Relaxed surfaces of SnCaPbMgTe4 (Pmmm)

Miller indices refer to the conventional cell with roughly a = 6.3 Å, b = 6.3 Å, c = 6.3 Å. A slab's termination, or an adsorbate's site, needn't be the most stable one. Unless it was free, the lattice is the bulk crystal's, which may come from another functional.

A (100) slab (2 Ca, 2 Mg, 2 Pb, 2 Sn and 8 Te atoms), relaxed in r2SCAN+rVV10 with the first 8 atoms held:
16
Lattice="6.3024 0 0 0 6.3025 0 0 0 24.4696" pbc="T T F"
Te 0 0 10.66
Ca 3.151 0 10.66
Mg 0 3.151 10.66
Te 3.151 3.151 10.66
Sn 0 0 13.81
Te 3.151 0 13.81
Te 0 3.151 13.81
Pb 3.151 3.151 13.81
Te 3.151 0 7.502
Pb 3.151 3.151 7.598
Sn 0 0 7.701
Te 0 3.151 7.832
Mg 0 3.151 16.63
Te 0 0 16.947
Ca 3.151 0 16.884
Te 3.151 3.151 17.071

A (001) slab (2 Ca, 2 Mg, 2 Pb, 2 Sn and 8 Te atoms), relaxed in r2SCAN+rVV10 with the first 8 atoms held:
16
Lattice="6.2997 0 0 0 6.3024 0 0 0 24.4737" pbc="T T F"
Sn 0 0 10.661
Te 3.15 0 10.661
Te 0 3.151 10.661
Ca 3.15 3.151 10.661
Te 0 0 13.812
Mg 3.15 0 13.812
Pb 0 3.151 13.812
Te 3.15 3.151 13.812
Te 3.15 3.151 7.48
Te 0 0 7.594
Pb 0 3.151 7.603
Mg 3.15 0 7.843
Te 3.15 0 16.696
Sn 0 0 16.773
Ca 3.15 3.151 16.861
Te 0 3.151 17.055

A (010) slab (2 Ca, 2 Mg, 2 Pb, 2 Sn and 8 Te atoms), relaxed in r2SCAN+rVV10 with the first 8 atoms held:
16
Lattice="6.2997 0 0 0 6.3025 0 0 0 24.4736" pbc="T T F"
Sn 0 0 10.661
Te 3.15 0 10.661
Te 0 3.151 10.661
Mg 3.15 3.151 10.661
Te 0 0 13.812
Ca 3.15 0 13.812
Pb 0 3.151 13.812
Te 3.15 3.151 13.812
Te 0 0 7.475
Ca 3.15 0 7.632
Pb 0 3.151 7.635
Te 3.15 3.151 7.751
Mg 3.15 3.151 16.657
Sn 0 0 16.8
Te 3.15 0 16.967
Te 0 3.151 16.962

A (110) slab (3 Ca, 3 Mg, 3 Pb, 3 Sn and 12 Te atoms), relaxed in r2SCAN+rVV10 with the first 12 atoms held:
24
Lattice="6.3025 0 0 0 8.9111 0 0 0 28.3866" pbc="T T F"
Sn 0 0 11.966
Te 3.151 0 11.966
Ca 0 4.456 11.966
Te 3.151 4.456 11.966
Te 0 2.229 14.193
Pb 3.151 2.229 14.193
Te 0 6.684 14.193
Mg 3.151 6.684 14.193
Ca 0 0.002 16.421
Te 3.151 0.002 16.421
Sn 0 4.457 16.421
Te 3.151 4.457 16.421
Te 3.151 0.536 7.621
Ca 0 0.177 7.826
Pb 3.151 6.984 9.607
Te 0 6.703 9.671
Te 0 2.311 9.851
Mg 3.151 2.126 10.033
Mg 3.151 2.168 18.331
Te 0 2.314 18.597
Te 0 6.729 18.728
Pb 3.151 7.065 18.868
Sn 0 0.168 20.548
Te 3.151 0.609 20.657
